Relaxed structures: Pnma Ru2Si(010) on Fm-3m Au(111)

2 cells of Ru2Si(010) on 10 of Au(111), with [100] along [1-21]; the film is strained by −1.6% and −4.3% in the plane and +3.2% along its normal. The learned potential PET-MAD placed the film on the substrate, for up to three pairs of terminations. DFT then relaxed up to 6 Å on each side of the interface, with the rest of the substrate held and the rest of the film rigid, and the same atoms of each slab alone.

The interface (50 Au, 48 Ru and 24 Si atoms), relaxed in r2SCAN+rVV10:
122
Lattice="0 5.0357 0 -14.5368 0 0 0 0 35.84" pbc="T T F"
Au -14.535 1.676 6.799
Au -11.628 1.676 6.799
Au -8.721 1.676 6.799
Au -5.813 1.676 6.799
Au -2.906 1.676 6.799
Au -13.082 4.194 6.799
Au -10.174 4.194 6.799
Au -7.267 4.194 6.799
Au -4.36 4.194 6.799
Au -1.452 4.194 6.799
Au -13.083 2.514 9.227
Au -10.176 2.514 9.227
Au -7.268 2.514 9.227
Au -4.361 2.514 9.227
Au -1.454 2.514 9.227
Au -11.629 5.032 9.227
Au -8.722 5.032 9.227
Au -5.814 5.032 9.227
Au -2.907 5.032 9.227
Au 0 5.032 9.227
Au -13.083 0.839 11.598
Au -10.176 0.839 11.598
Au -7.268 0.839 11.598
Au -4.361 0.839 11.598
Au -1.454 0.839 11.598
Au -11.629 3.357 11.598
Au -8.722 3.357 11.598
Au -5.815 3.357 11.598
Au -2.907 3.357 11.598
Au 0 3.357 11.598
Au -0.028 1.643 13.936
Au -11.595 1.661 13.928
Au -13.121 4.179 13.927
Au -10.151 4.159 13.936
Au -8.715 1.707 13.954
Au -5.807 1.718 14.003
Au -2.943 1.724 13.958
Au -7.236 4.24 13.958
Au -4.372 4.237 14.003
Au -1.465 4.228 13.954
Au -13.072 2.422 16.202
Au -11.646 4.94 16.201
Au -8.77 0.096 16.262
Au -2.817 0.091 16.314
Au -7.367 2.604 16.312
Au -1.412 2.619 16.262
Au -5.829 0.03 16.411
Au -4.354 2.55 16.41
Au -10.237 2.512 16.524
Au -14.483 5.031 16.522
Ru -4.024 0.739 18.697
Ru -11.249 0.759 18.739
Ru -8.527 1.594 18.69
Ru -1.27 1.573 18.74
Ru -13.482 3.278 18.738
Ru -6.171 3.256 18.697
Ru -8.924 4.091 18.742
Ru -1.667 4.113 18.692
Si -13.626 0.699 18.805
Si -6.399 0.659 18.787
Si -11.106 3.216 18.804
Si -3.796 3.178 18.789
Si -9.936 0.062 20.73
Si -2.672 0.069 20.724
Si -7.523 2.587 20.722
Si -0.259 2.581 20.728
Ru -5.351 1.653 20.843
Ru -9.991 2.436 20.782
Ru -2.717 2.437 20.776
Ru -4.845 4.171 20.844
Ru -7.476 4.956 20.776
Ru -0.204 4.955 20.782
Ru -12.61 1.663 20.856
Ru -12.122 4.18 20.857
Ru -3.794 0.779 22.849
Ru -8.459 1.56 22.843
Ru -1.194 1.562 22.846
Ru -9.001 4.079 22.845
Ru -1.735 4.078 22.842
Si -13.519 0.643 22.861
Si -6.247 0.644 22.861
Ru -11.062 0.773 22.857
Si -11.212 3.161 22.86
Si -3.947 3.162 22.86
Ru -13.671 3.29 22.858
Ru -6.403 3.295 22.85
Si -9.866 0.067 24.895
Si -2.598 0.067 24.895
Ru -12.653 1.681 24.927
Ru -5.385 1.681 24.927
Ru -10.046 2.431 24.9
Ru -2.777 2.431 24.9
Si -7.599 2.585 24.901
Si -0.331 2.585 24.901
Ru -12.08 4.2 24.921
Ru -4.812 4.2 24.921
Ru -7.416 4.95 24.9
Ru -0.147 4.95 24.9
Ru -8.474 1.557 26.913
Ru -1.206 1.557 26.913
Ru -8.991 4.075 26.913
Ru -1.723 4.075 26.913
Si -13.572 0.624 26.995
Si -6.303 0.624 26.995
Ru -11.086 0.768 26.988
Ru -3.817 0.768 26.988
Si -11.16 3.14 26.997
Si -3.892 3.14 26.997
Ru -13.644 3.287 26.988
Ru -6.375 3.287 26.988
Ru -7.585 0.003 29.019
Ru -0.317 0.003 29.019
Si -9.997 0.068 29.024
Si -2.729 0.068 29.024
Ru -12.569 1.622 28.969
Ru -5.301 1.622 28.969
Ru -9.88 2.514 29.022
Ru -2.611 2.514 29.022
Si -7.464 2.595 29.025
Si -0.196 2.595 29.025
Ru -12.163 4.141 28.973
Ru -4.894 4.141 28.973

The strained slab of Pnma Ru2Si(010) alone (48 Ru and 24 Si atoms), relaxed in r2SCAN+rVV10:
72
Lattice="0 5.0357 0 -14.5368 0 0 0 0 24" pbc="T T F"
Si -13.667 0.646 6.816
Si -6.399 0.646 6.816
Si -11.068 3.164 6.817
Si -3.799 3.164 6.817
Ru -11.234 0.719 6.868
Ru -3.966 0.719 6.868
Ru -8.539 1.64 6.932
Ru -1.27 1.64 6.931
Ru -13.502 3.236 6.868
Ru -6.233 3.236 6.868
Ru -8.927 4.158 6.932
Ru -1.658 4.158 6.932
Si -9.94 0.099 8.903
Si -2.672 0.099 8.903
Ru -10.022 2.478 8.905
Ru -2.754 2.478 8.905
Si -7.527 2.617 8.902
Si -0.258 2.618 8.902
Ru -7.444 4.996 8.905
Ru -0.175 4.997 8.905
Ru -12.624 1.647 8.951
Ru -5.356 1.647 8.951
Ru -12.111 4.165 8.952
Ru -4.843 4.165 8.952
Si -13.518 0.666 10.996
Si -6.249 0.666 10.996
Ru -11.073 0.796 10.972
Ru -3.805 0.796 10.972
Ru -8.467 1.578 10.961
Ru -1.199 1.578 10.961
Si -11.216 3.185 10.995
Si -3.947 3.185 10.995
Ru -13.663 3.312 10.974
Ru -6.394 3.312 10.974
Ru -8.998 4.096 10.959
Ru -1.73 4.096 10.959
Si -9.868 0.087 13.019
Si -2.599 0.087 13.019
Ru -10.047 2.451 13.024
Ru -2.779 2.451 13.024
Si -7.601 2.605 13.025
Si -0.332 2.605 13.025
Ru -12.082 4.219 13.045
Ru -4.813 4.219 13.045
Ru -7.417 4.97 13.024
Ru -0.149 4.97 13.024
Ru -12.655 1.701 13.052
Ru -5.386 1.701 13.052
Ru -8.475 1.576 15.037
Ru -1.207 1.576 15.037
Ru -8.992 4.094 15.038
Ru -1.724 4.094 15.038
Si -13.573 0.643 15.119
Si -6.305 0.643 15.119
Ru -11.087 0.788 15.112
Ru -3.819 0.788 15.112
Si -11.162 3.16 15.121
Si -3.893 3.16 15.121
Ru -13.645 3.307 15.113
Ru -6.377 3.307 15.113
Ru -7.586 0.022 17.143
Ru -0.318 0.022 17.143
Si -9.998 0.088 17.148
Si -2.73 0.088 17.148
Ru -12.571 1.641 17.093
Ru -5.302 1.641 17.093
Ru -9.881 2.534 17.146
Ru -2.612 2.534 17.146
Si -7.466 2.615 17.149
Si -0.197 2.615 17.149
Ru -12.164 4.161 17.097
Ru -4.896 4.161 17.097
